Relaxed structures from a DFT study of Mg in place of Al paired with a vacancy of N at the 180° domain wall on (10-10) in wurtzite AlN

They can include metastable forms and reference structures, such as a clean host or a free molecule. Learned potentials proposed many of the starting structures, and made any amorphous part.

The defect with the wall at one place (Al107MgN107, charge +2), relaxed in r2SCAN+rVV10:
215
Lattice="9.9454 0 0 0 9.3111 0 -0.0006 1.5534 24.2525" pbc="T T T"
N 2.705 2.243 0.941
Al 4.624 2.243 0.95
N 7.678 2.243 0.943
N 2.705 5.347 0.944
N 7.677 5.347 0.948
N 2.705 8.451 0.941
N 7.678 8.45 0.943
Al 9.597 2.242 0.951
Al 4.624 5.347 0.954
Al 9.596 5.347 0.959
Al 4.625 8.451 0.95
Al 9.597 8.451 0.951
N 0.237 0.691 1.813
Al 2.123 0.691 1.801
N 5.209 0.691 1.812
Al 7.096 0.691 1.802
N 0.237 3.793 1.815
Al 2.123 3.794 1.802
N 5.209 3.794 1.813
Al 7.095 3.794 1.803
N 0.237 6.9 1.815
Al 2.123 6.899 1.802
N 5.209 6.9 1.814
Al 7.095 6.9 1.803
N 2.717 0.692 3.601
Al 4.612 0.692 3.603
N 7.69 0.692 3.602
Al 9.585 0.692 3.602
N 2.717 3.795 3.602
Al 4.612 3.794 3.603
N 7.69 3.794 3.603
Al 9.585 3.794 3.603
N 2.717 6.899 3.602
Al 4.612 6.899 3.603
N 7.689 6.899 3.603
Al 9.585 6.9 3.604
N 0.231 2.243 4.495
Al 2.126 2.243 4.478
N 5.203 2.243 4.495
Al 7.098 2.243 4.479
N 0.231 5.346 4.493
Al 2.126 5.347 4.477
N 5.203 5.347 4.494
Al 7.098 5.347 4.478
N 0.231 8.452 4.494
Al 2.126 8.451 4.477
N 5.203 8.451 4.495
Al 7.098 8.451 4.478
N 2.724 2.243 6.284
Al 4.611 2.243 6.28
N 7.696 2.243 6.284
Al 9.582 2.243 6.278
N 2.724 5.347 6.282
Al 4.611 5.346 6.279
N 7.696 5.347 6.283
Al 9.582 5.346 6.276
N 2.724 8.451 6.282
Al 4.611 8.451 6.279
N 7.696 8.451 6.284
Al 9.581 8.452 6.277
Al 2.14 0.691 7.129
Al 7.112 0.692 7.131
Al 2.14 3.796 7.128
Al 7.112 3.795 7.131
N 0.22 6.899 7.145
Al 2.141 6.899 7.128
Al 7.111 6.899 7.129
N 0.219 0.692 7.152
N 5.192 0.691 7.155
N 0.219 3.794 7.152
N 5.192 3.795 7.154
N 5.191 6.899 7.151
Al 0.32 0.694 9.006
N 2.237 0.69 9.027
Al 5.295 0.691 9.012
N 7.212 0.693 9.028
Al 0.32 3.793 9.006
N 2.237 3.797 9.027
Al 5.295 3.796 9.012
N 7.212 3.794 9.028
Al 0.316 6.899 8.996
N 2.233 6.899 9.028
Al 5.292 6.899 9.007
N 7.209 6.899 9.026
Al 2.832 2.244 9.851
N 4.716 2.244 9.899
Al 7.799 2.244 9.865
N 9.687 2.244 9.903
Al 2.828 5.349 9.86
N 4.712 5.35 9.897
Al 7.791 5.348 9.863
N 9.679 5.348 9.886
Al 2.828 8.449 9.861
N 4.712 8.449 9.897
N 9.679 8.45 9.886
Al 7.791 8.45 9.863
Al 0.346 5.375 11.63
Al 0.346 8.424 11.63
Al 0.365 2.244 11.656
N 2.247 2.244 11.68
Al 5.334 2.244 11.662
N 7.226 2.244 11.694
N 2.233 5.348 11.693
N 7.224 5.347 11.69
Al 5.329 5.362 11.661
Al 5.329 8.437 11.661
N 2.233 8.451 11.693
N 7.224 8.452 11.69
Al 2.862 3.792 12.522
Al 2.862 10.007 12.522
N 4.737 3.801 12.56
Al 7.793 3.795 12.568
N 9.705 3.792 12.577
Al 2.838 6.899 12.574
N 4.736 6.899 12.589
Al 7.799 6.899 12.575
N 9.709 6.899 12.593
N 4.737 9.997 12.56
Al 7.793 10.004 12.568
N 9.705 10.007 12.577
Al 0.505 4.11 14.19
Al 0.505 9.689 14.19
Al 5.291 3.877 14.326
Al 5.291 9.922 14.326
N 2.292 3.784 14.373
N 7.21 3.817 14.365
Al 0.339 6.9 14.385
N 2.231 6.9 14.379
Al 5.338 6.9 14.374
N 7.237 6.9 14.38
N 2.291 10.015 14.373
N 7.21 9.983 14.365
Al 2.925 2.244 15.288
N 4.906 2.244 15.258
Al 7.119 2.244 15.297
Al 7.793 5.349 15.299
N 9.706 5.34 15.284
Al 2.859 5.378 15.318
N 4.733 5.363 15.28
Al 2.859 8.421 15.317
N 4.733 8.436 15.28
Al 7.793 8.45 15.299
N 9.706 8.46 15.284
N 2.411 2.244 17.036
N 7.198 2.244 17.108
Al 0.353 5.356 17.123
N 2.248 5.353 17.069
Al 5.324 5.361 17.099
N 7.208 5.355 17.061
Al 0.353 8.444 17.123
N 2.248 8.447 17.069
Al 5.324 8.439 17.099
N 7.208 8.445 17.061
Al 5.259 2.244 17.19
Mg 0.43 2.244 17.318
Al 2.85 3.814 17.994
N 4.738 3.825 17.992
Al 7.798 3.821 18.003
N 9.651 3.904 18.021
Al 2.83 6.9 18
N 4.722 6.9 17.973
Al 7.806 6.9 17.988
N 9.7 6.9 17.964
N 9.652 9.896 18.021
Al 2.85 9.986 17.993
N 4.738 9.975 17.992
Al 7.798 9.978 18.003
Al 0.32 3.822 19.802
N 2.226 3.797 19.754
Al 5.311 3.806 19.808
N 7.199 3.799 19.775
Al 0.327 6.9 19.79
N 2.227 6.9 19.764
Al 5.307 6.9 19.788
N 7.206 6.9 19.759
Al 0.32 9.978 19.802
N 2.226 10.003 19.754
Al 5.311 9.994 19.808
N 7.199 10.001 19.775
Al 2.814 2.244 20.665
N 4.71 2.244 20.657
Al 7.794 2.244 20.671
N 9.69 2.244 20.654
Al 2.817 5.349 20.672
N 4.711 5.354 20.667
Al 7.795 5.352 20.677
N 9.686 5.362 20.683
N 4.711 8.446 20.667
Al 7.794 8.448 20.677
N 9.686 8.438 20.684
Al 2.817 8.451 20.672
N 2.218 2.245 22.444
N 7.191 2.245 22.449
Al 0.331 2.245 22.47
Al 5.304 2.245 22.472
N 2.219 5.348 22.45
Al 0.332 5.353 22.485
Al 5.303 5.351 22.477
N 7.189 5.351 22.454
Al 0.332 8.448 22.485
Al 5.303 8.45 22.477
N 7.189 8.45 22.454
N 2.219 8.452 22.45
Al 2.802 3.796 23.322
N 4.72 3.796 23.32
Al 7.774 3.797 23.324
N 9.693 3.795 23.322
Al 2.802 6.9 23.326
N 4.72 6.9 23.326
Al 7.775 6.9 23.33
N 9.694 6.9 23.335
Al 2.801 10.005 23.323
N 4.72 10.004 23.32
Al 7.774 10.004 23.324
N 9.693 10.005 23.322

The defect with the wall at one place (Al107MgN107, charge +2), relaxed in r2SCAN+rVV10:
215
Lattice="9.9454 0 0 0 9.3111 0 -0.0006 1.5534 24.2525" pbc="T T T"
N 2.731 2.242 0.936
Al 4.648 2.242 0.917
N 7.707 2.242 0.937
Al 9.623 2.242 0.905
N 2.728 5.347 0.938
Al 4.645 5.345 0.921
N 7.703 5.344 0.937
Al 9.62 5.348 0.915
N 2.728 8.448 0.938
Al 4.645 8.45 0.921
Al 9.62 8.447 0.915
N 7.703 8.451 0.937
N 0.26 0.691 1.795
Al 2.149 0.69 1.773
N 5.228 0.692 1.807
Al 7.112 0.692 1.77
N 0.26 3.792 1.796
Al 2.149 3.793 1.773
N 5.228 3.791 1.807
Al 7.112 3.791 1.77
N 0.253 6.897 1.813
Al 2.141 6.897 1.775
N 5.224 6.897 1.809
Al 7.108 6.897 1.76
Al 9.593 0.718 3.539
Al 9.593 3.766 3.539
N 2.716 0.69 3.6
Al 4.611 0.704 3.571
N 7.706 0.69 3.603
N 2.716 3.794 3.6
Al 4.611 3.78 3.571
N 7.706 3.793 3.603
N 2.713 6.897 3.604
Al 4.606 6.897 3.571
N 7.692 6.897 3.59
Al 9.575 6.897 3.566
Al 7.077 5.349 4.432
Al 7.077 8.445 4.432
N 0.23 2.242 4.503
Al 2.141 2.242 4.485
N 5.204 2.242 4.499
Al 7.101 2.242 4.484
N 0.234 5.349 4.487
Al 2.146 5.346 4.478
N 5.203 5.34 4.47
N 0.234 8.445 4.487
Al 2.146 8.449 4.478
N 5.203 8.455 4.471
Al 9.434 5.031 6.099
Al 9.434 8.764 6.099
Al 4.649 5.265 6.236
Al 4.649 8.53 6.236
N 2.702 2.242 6.29
Al 4.602 2.242 6.284
N 7.708 2.242 6.289
Al 9.601 2.242 6.295
N 2.729 5.325 6.275
N 7.648 5.357 6.282
N 7.648 8.438 6.282
N 2.729 8.47 6.275
N 0.233 0.682 7.195
Al 2.147 0.691 7.209
N 5.207 0.706 7.189
Al 7.081 0.721 7.227
N 0.233 3.802 7.194
Al 2.147 3.793 7.209
N 5.207 3.779 7.189
Al 7.081 3.764 7.227
Al 2.82 6.898 7.208
N 5.035 6.898 7.168
Al 7.014 6.898 7.197
N 7.53 6.898 8.946
N 2.732 0.697 8.971
Al 4.615 0.703 9.009
N 7.692 0.695 8.979
Al 9.586 0.699 9.033
N 2.732 3.787 8.971
Al 4.615 3.781 9.009
N 7.692 3.79 8.979
Al 9.586 3.786 9.033
N 2.742 6.898 9.018
Al 4.681 6.898 9.099
Mg 9.51 6.898 9.228
N 0.24 2.242 9.874
Al 2.134 2.242 9.898
N 5.218 2.242 9.882
Al 7.11 2.242 9.91
N 0.288 5.238 9.931
Al 2.142 5.321 9.913
N 5.202 5.318 9.902
Al 7.09 5.328 9.903
Al 2.142 8.475 9.913
N 5.202 8.478 9.902
Al 7.09 8.468 9.903
N 0.288 8.557 9.931
N 2.735 2.242 11.669
Al 4.633 2.242 11.698
N 7.713 2.242 11.673
Al 9.613 2.242 11.699
N 2.741 5.343 11.685
Al 4.629 5.337 11.718
N 7.715 5.345 11.664
Al 9.62 5.321 11.713
N 2.741 8.453 11.685
Al 4.629 8.459 11.718
N 7.715 8.451 11.664
Al 9.62 8.475 11.713
N 0.254 3.78 12.593
Al 2.146 3.79 12.587
N 5.229 3.788 12.576
Al 7.123 3.793 12.582
N 0.25 6.898 12.563
Al 2.146 6.898 12.581
N 5.23 6.898 12.567
Al 7.126 6.898 12.575
N 0.254 10.016 12.593
Al 2.146 10.006 12.587
N 5.229 10.008 12.576
Al 7.123 10.003 12.582
N 2.751 3.792 14.364
Al 4.636 3.792 14.387
N 7.721 3.794 14.361
Al 9.607 3.79 14.394
N 2.749 6.898 14.359
Al 4.636 6.898 14.381
N 7.722 6.898 14.355
Al 9.609 6.898 14.379
N 2.751 10.004 14.364
Al 4.636 10.004 14.387
N 7.721 10.002 14.361
Al 9.607 10.006 14.394
N 0.246 2.243 15.245
Al 2.164 2.243 15.24
N 5.22 2.243 15.236
Al 7.137 2.243 15.236
N 0.246 5.348 15.232
Al 2.166 5.346 15.234
N 5.22 5.347 15.23
Al 7.138 5.347 15.232
N 0.246 8.449 15.231
N 5.22 8.449 15.23
Al 7.138 8.449 15.232
Al 2.166 8.45 15.234
Al 0.344 2.243 17.121
N 2.263 2.243 17.11
Al 5.316 2.243 17.115
N 7.235 2.243 17.106
Al 0.343 5.347 17.113
N 2.262 5.346 17.105
Al 5.315 5.347 17.112
N 7.235 5.347 17.103
Al 0.343 8.449 17.112
Al 5.315 8.45 17.111
N 7.235 8.45 17.103
N 2.262 8.45 17.105
Al 2.845 3.796 17.965
N 4.731 3.796 17.975
Al 7.817 3.795 17.963
N 9.703 3.796 17.977
Al 2.844 6.898 17.963
N 4.731 6.898 17.974
Al 7.817 6.898 17.963
N 9.703 6.898 17.975
Al 2.845 10.001 17.965
N 4.731 10.001 17.975
Al 7.817 10.001 17.963
N 9.703 10 17.977
Al 0.355 3.796 19.765
N 2.25 3.795 19.765
Al 5.328 3.795 19.765
N 7.223 3.795 19.764
Al 0.355 6.899 19.764
N 2.25 6.899 19.764
Al 5.327 6.899 19.764
N 7.222 6.899 19.763
Al 0.355 10.001 19.765
N 2.25 10.002 19.765
Al 5.328 10.001 19.765
N 7.222 10.002 19.764
Al 2.841 2.243 20.64
Al 7.814 2.243 20.638
Al 2.842 5.347 20.64
Al 7.814 5.347 20.639
Al 2.842 8.45 20.64
Al 7.814 8.45 20.64
N 4.736 2.243 20.656
N 9.709 2.242 20.655
N 4.736 5.347 20.656
N 9.709 5.348 20.656
N 4.736 8.45 20.657
N 9.708 8.45 20.657
Al 0.358 2.242 22.438
N 2.243 2.243 22.446
Al 5.329 2.242 22.44
N 7.215 2.243 22.444
Al 0.358 5.348 22.438
N 2.243 5.347 22.446
Al 5.329 5.348 22.441
N 7.215 5.347 22.445
Al 0.358 8.45 22.439
N 2.243 8.45 22.446
Al 5.329 8.45 22.442
N 7.215 8.45 22.446
Al 2.829 3.795 23.291
N 4.749 3.795 23.313
Al 7.798 3.795 23.289
N 9.719 3.795 23.307
Al 2.828 6.899 23.293
N 4.748 6.898 23.317
Al 7.8 6.898 23.291
N 9.72 6.899 23.314
Al 2.828 10.002 23.293
N 4.748 10.002 23.317
Al 7.8 10.003 23.29
N 9.72 10.002 23.314

The defect with the wall at one place (Al107MgN107, charge +2), relaxed in r2SCAN+rVV10:
215
Lattice="9.9454 0 0 0 9.3111 0 -0.0006 1.5534 24.2525" pbc="T T T"
N 2.726 2.242 0.934
Al 4.645 2.242 0.923
N 7.699 2.242 0.936
Al 9.617 2.241 0.923
N 2.726 5.345 0.934
Al 4.645 5.346 0.923
N 7.699 5.346 0.936
Al 9.617 5.346 0.924
N 2.726 8.449 0.936
Al 4.645 8.449 0.925
N 7.699 8.449 0.938
Al 9.617 8.449 0.925
N 0.257 0.69 1.803
Al 2.143 0.691 1.773
N 5.229 0.691 1.802
Al 7.115 0.691 1.776
N 0.257 3.794 1.8
Al 2.143 3.794 1.773
N 5.229 3.794 1.8
Al 7.114 3.794 1.775
N 0.257 6.897 1.804
Al 2.143 6.896 1.773
N 5.229 6.897 1.802
Al 7.114 6.897 1.776
N 2.736 0.693 3.591
Al 4.631 0.692 3.575
N 7.71 0.692 3.594
Al 9.602 0.692 3.575
N 2.736 3.794 3.59
Al 4.63 3.794 3.573
N 7.708 3.794 3.593
Al 9.6 3.794 3.569
N 2.736 6.894 3.591
Al 4.631 6.895 3.575
N 7.71 6.895 3.594
Al 9.602 6.896 3.575
Al 2.145 8.449 4.436
Al 7.119 8.449 4.448
N 0.25 2.245 4.483
Al 2.145 2.246 4.452
N 5.219 2.244 4.482
Al 7.112 2.244 4.455
N 0.25 5.343 4.483
Al 2.145 5.342 4.452
N 5.219 5.343 4.482
Al 7.112 5.344 4.455
N 0.25 8.449 4.486
N 5.227 8.449 4.477
Al 9.584 2.264 6.239
Al 9.584 5.324 6.239
Al 4.647 8.45 6.246
Al 9.59 8.45 6.247
N 2.739 2.248 6.275
N 7.709 2.243 6.276
Al 4.63 2.258 6.256
N 2.739 5.339 6.275
Al 4.63 5.33 6.256
N 7.709 5.345 6.276
N 2.76 8.45 6.251
N 7.712 8.45 6.275
N 0.253 0.692 7.121
Al 2.209 0.676 7.085
N 5.197 0.697 7.136
Al 7.122 0.692 7.112
Al 2.157 3.794 7.138
Al 7.124 3.794 7.137
N 0.253 6.896 7.121
Al 2.209 6.912 7.085
N 5.197 6.891 7.136
Al 7.122 6.896 7.112
N 0.226 3.794 7.168
N 5.205 3.794 7.157
Al 0.44 0.984 8.884
Al 0.44 6.605 8.884
N 2.259 0.68 9.022
N 7.235 0.702 9.008
Al 5.267 0.756 8.982
Al 0.314 3.794 9.04
N 2.225 3.794 9.034
Al 5.309 3.794 9.027
N 7.229 3.794 9.025
Al 5.267 6.832 8.982
N 2.259 6.908 9.022
N 7.235 6.886 9.008
Al 7.776 2.249 9.921
N 9.674 2.25 9.929
Al 2.84 2.269 9.935
N 4.711 2.252 9.904
Al 2.84 5.319 9.935
N 4.711 5.336 9.904
Al 7.776 5.34 9.921
N 9.673 5.339 9.929
Al 2.897 8.45 9.909
N 4.86 8.45 9.883
Al 7.178 8.45 9.931
N 2.233 2.246 11.696
N 7.191 2.249 11.689
Al 5.311 2.254 11.729
N 2.233 5.343 11.696
Al 5.31 5.335 11.729
N 7.191 5.34 11.689
N 2.399 8.45 11.667
N 7.183 8.45 11.739
Al 0.341 2.254 11.762
Al 0.341 5.335 11.762
Al 5.244 8.45 11.806
Mg 0.426 8.45 11.961
Al 2.815 3.794 12.625
N 4.707 3.794 12.597
Al 7.789 3.794 12.615
N 9.685 3.794 12.6
Al 2.839 6.88 12.62
N 4.726 6.871 12.617
Al 7.782 6.871 12.632
Al 2.839 10.02 12.62
N 4.727 10.028 12.617
Al 7.782 10.029 12.632
N 9.637 6.791 12.651
N 9.637 10.109 12.651
Al 0.319 3.795 14.42
N 2.217 3.795 14.39
Al 5.298 3.795 14.413
N 7.194 3.795 14.387
Al 0.312 6.872 14.432
N 2.215 6.897 14.382
Al 5.302 6.89 14.433
N 7.189 6.895 14.404
Al 0.312 10.028 14.432
N 2.215 10.003 14.382
Al 5.302 10.01 14.433
N 7.189 10.005 14.404
Al 2.806 2.244 15.304
N 4.702 2.248 15.292
Al 7.782 2.247 15.31
N 9.676 2.257 15.313
Al 2.806 5.345 15.304
N 4.702 5.341 15.293
Al 7.782 5.342 15.31
N 9.676 5.332 15.313
Al 2.803 8.45 15.297
N 4.701 8.45 15.284
Al 7.783 8.45 15.303
N 9.682 8.45 15.282
Al 0.324 2.247 17.105
N 2.221 2.243 17.081
Al 5.295 2.245 17.096
N 7.191 2.245 17.084
Al 0.324 5.342 17.105
N 2.221 5.346 17.081
Al 5.295 5.344 17.096
N 7.191 5.344 17.084
Al 0.323 8.45 17.09
N 2.22 8.45 17.075
Al 5.296 8.45 17.091
N 7.193 8.45 17.08
Al 2.812 3.795 17.982
N 4.707 3.795 17.977
Al 7.784 3.795 17.986
N 9.68 3.795 17.987
Al 2.812 6.899 17.979
N 4.708 6.899 17.972
Al 7.784 6.898 17.981
N 9.681 6.9 17.974
Al 2.812 10.001 17.979
N 4.708 10.002 17.971
Al 7.784 10.002 17.981
N 9.681 10.001 17.974
Al 0.329 3.795 19.776
N 2.226 3.795 19.767
Al 5.301 3.795 19.771
N 7.197 3.795 19.77
Al 0.328 6.9 19.77
N 2.226 6.899 19.764
Al 5.301 6.899 19.767
N 7.198 6.899 19.766
Al 0.328 10.001 19.769
N 2.226 10.002 19.764
Al 5.301 10.002 19.767
N 7.198 10.002 19.766
Al 2.822 2.242 20.651
N 4.715 2.242 20.657
Al 7.794 2.242 20.653
N 9.688 2.241 20.66
Al 2.822 5.348 20.651
N 4.715 5.348 20.656
Al 7.794 5.347 20.653
N 9.688 5.348 20.659
Al 2.822 8.451 20.65
N 4.715 8.451 20.656
Al 7.794 8.451 20.651
N 9.688 8.451 20.658
Al 0.342 2.242 22.449
N 2.228 2.243 22.446
Al 5.315 2.243 22.447
N 7.201 2.243 22.448
Al 0.342 5.348 22.449
N 2.228 5.347 22.446
Al 5.315 5.347 22.447
N 7.201 5.347 22.447
Al 0.342 8.451 22.448
N 2.228 8.451 22.446
Al 5.315 8.451 22.447
N 7.201 8.451 22.447
Al 2.816 3.795 23.299
N 4.735 3.795 23.311
Al 7.788 3.795 23.301
N 9.708 3.795 23.312
Al 2.817 6.899 23.299
N 4.735 6.899 23.311
Al 7.788 6.899 23.301
N 9.708 6.899 23.313
Al 2.817 10.002 23.301
N 4.735 10.002 23.313
Al 7.789 10.002 23.302
N 9.708 10.002 23.314

The defect with the wall at one place (Al107MgN107, charge +2), relaxed in r2SCAN+rVV10:
215
Lattice="9.9454 0 0 0 9.3111 0 -0.0006 1.5534 24.2525" pbc="T T T"
N 2.724 2.241 0.939
Al 4.642 2.242 0.926
N 7.698 2.242 0.939
Al 9.616 2.241 0.923
N 2.724 5.346 0.939
Al 4.642 5.346 0.926
N 7.698 5.345 0.939
Al 9.616 5.347 0.924
N 2.724 8.449 0.939
Al 4.642 8.449 0.927
N 7.697 8.449 0.94
Al 9.615 8.449 0.925
N 0.255 0.689 1.805
Al 2.142 0.69 1.781
N 5.227 0.69 1.807
Al 7.112 0.691 1.778
N 0.256 3.794 1.8
Al 2.143 3.794 1.78
N 5.228 3.794 1.805
Al 7.113 3.794 1.779
N 0.255 6.898 1.805
Al 2.142 6.898 1.781
N 5.227 6.897 1.807
Al 7.112 6.896 1.779
N 2.732 0.689 3.599
Al 4.625 0.691 3.579
N 7.706 0.692 3.599
Al 9.599 0.688 3.573
N 2.734 3.794 3.599
Al 4.627 3.794 3.576
N 7.708 3.794 3.6
Al 9.6 3.794 3.565
N 2.732 6.898 3.6
Al 4.625 6.897 3.579
N 7.706 6.896 3.599
Al 9.599 6.899 3.573
N 0.251 2.243 4.478
Al 2.151 2.242 4.467
N 5.218 2.244 4.489
Al 7.113 2.244 4.464
N 0.251 5.345 4.478
Al 2.151 5.346 4.467
N 5.218 5.344 4.489
Al 7.113 5.344 4.464
N 0.245 8.449 4.491
Al 2.144 8.449 4.467
N 5.216 8.449 4.488
Al 7.11 8.449 4.452
Al 9.604 2.27 6.224
Al 9.604 5.318 6.224
Al 9.588 8.45 6.244
N 2.721 2.239 6.29
N 7.713 2.241 6.292
Al 4.619 2.256 6.254
N 2.721 5.349 6.29
Al 4.619 5.333 6.254
N 7.713 5.347 6.292
N 2.722 8.45 6.288
Al 4.616 8.45 6.251
N 7.702 8.45 6.276
Al 7.087 0.685 7.117
Al 7.087 6.903 7.117
N 0.245 0.683 7.171
Al 2.158 0.684 7.173
N 5.217 0.693 7.155
N 0.237 3.794 7.19
Al 2.145 3.794 7.171
N 5.21 3.794 7.182
Al 7.104 3.794 7.167
N 0.246 6.905 7.171
Al 2.158 6.904 7.173
N 5.217 6.895 7.155
Al 9.46 0.997 8.788
Al 9.46 6.591 8.788
Al 4.656 0.774 8.919
Al 4.656 6.814 8.919
N 2.756 0.702 8.965
N 7.676 0.671 8.978
N 2.718 3.794 8.978
Al 4.606 3.794 8.973
N 7.724 3.794 8.973
Al 9.609 3.794 8.989
N 2.756 6.886 8.965
N 7.676 6.918 8.978
N 5.204 2.258 9.847
N 5.204 5.33 9.847
N 0.239 2.235 9.857
Al 2.173 2.236 9.865
Al 7.097 2.273 9.882
Al 7.097 5.315 9.882
N 0.239 5.353 9.857
Al 2.173 5.353 9.865
Al 2.891 8.45 9.938
N 5.034 8.45 9.858
Al 7.04 8.45 9.865
N 2.244 2.245 11.718
N 7.197 2.253 11.723
N 2.244 5.344 11.718
N 7.197 5.336 11.723
N 2.363 8.45 11.655
N 7.196 8.45 11.701
Al 0.328 2.25 11.779
Al 5.288 2.252 11.758
Al 0.328 5.339 11.779
Al 5.288 5.337 11.758
Al 5.287 8.45 11.807
Mg 0.383 8.45 11.914
Al 2.816 3.794 12.613
N 4.698 3.794 12.603
Al 7.796 3.794 12.615
N 9.681 3.794 12.595
N 9.635 6.797 12.649
Al 2.829 6.88 12.615
N 4.713 6.887 12.611
Al 7.786 6.879 12.615
Al 2.829 10.02 12.615
N 4.713 10.013 12.611
Al 7.786 10.021 12.615
N 9.635 10.103 12.649
Al 0.32 3.795 14.42
N 2.216 3.795 14.386
Al 5.299 3.795 14.417
N 7.194 3.795 14.389
Al 0.311 6.877 14.426
N 2.214 6.9 14.38
Al 5.299 6.894 14.43
N 7.185 6.899 14.393
Al 0.311 10.023 14.426
N 2.214 10 14.38
Al 5.299 10.007 14.43
N 7.185 10.001 14.393
Al 2.803 2.244 15.299
N 4.7 2.246 15.288
Al 7.78 2.244 15.303
N 9.675 2.254 15.307
Al 2.803 5.345 15.299
N 4.7 5.343 15.288
Al 7.78 5.346 15.303
N 9.675 5.335 15.307
Al 2.8 8.45 15.297
N 4.698 8.45 15.285
Al 7.78 8.45 15.298
N 9.678 8.45 15.282
Al 0.322 2.246 17.101
N 2.219 2.243 17.078
Al 5.293 2.244 17.093
N 7.189 2.244 17.08
Al 0.322 5.343 17.101
N 2.219 5.347 17.078
Al 5.293 5.345 17.093
N 7.189 5.346 17.08
Al 0.32 8.45 17.089
N 2.217 8.45 17.075
Al 5.294 8.45 17.09
N 7.191 8.45 17.077
Al 2.81 3.795 17.979
N 4.705 3.795 17.974
Al 7.782 3.795 17.981
N 9.678 3.795 17.984
Al 2.809 6.899 17.978
N 4.705 6.899 17.971
Al 7.782 6.899 17.978
N 9.678 6.899 17.974
Al 2.809 10.001 17.978
N 4.705 10.002 17.971
Al 7.782 10.002 17.978
N 9.678 10.001 17.973
Al 0.326 3.795 19.774
N 2.224 3.795 19.766
Al 5.299 3.795 19.769
N 7.196 3.795 19.767
Al 0.326 6.899 19.768
N 2.224 6.899 19.764
Al 5.299 6.899 19.767
N 7.196 6.899 19.765
Al 0.326 10.002 19.768
N 2.224 10.002 19.764
Al 5.299 10.002 19.767
N 7.196 10.002 19.765
Al 2.819 2.243 20.651
N 4.713 2.242 20.657
Al 7.792 2.243 20.651
N 9.686 2.242 20.659
Al 2.819 5.347 20.651
N 4.713 5.347 20.657
Al 7.792 5.347 20.651
N 9.686 5.348 20.659
Al 2.819 8.45 20.651
N 4.713 8.45 20.657
Al 7.792 8.45 20.651
N 9.686 8.45 20.658
Al 0.34 2.242 22.448
N 2.226 2.243 22.448
Al 5.312 2.243 22.448
N 7.198 2.243 22.448
Al 0.34 5.348 22.448
N 2.226 5.347 22.448
Al 5.312 5.347 22.448
N 7.198 5.347 22.448
Al 0.34 8.451 22.447
N 2.226 8.451 22.447
Al 5.312 8.451 22.448
N 7.199 8.451 22.448
Al 2.814 3.795 23.302
N 4.733 3.795 23.314
Al 7.786 3.795 23.302
N 9.706 3.795 23.313
Al 2.814 6.899 23.303
N 4.733 6.899 23.314
Al 7.786 6.899 23.302
N 9.706 6.899 23.314
Al 2.814 10.002 23.303
N 4.733 10.002 23.315
Al 7.786 10.002 23.303
N 9.705 10.002 23.314
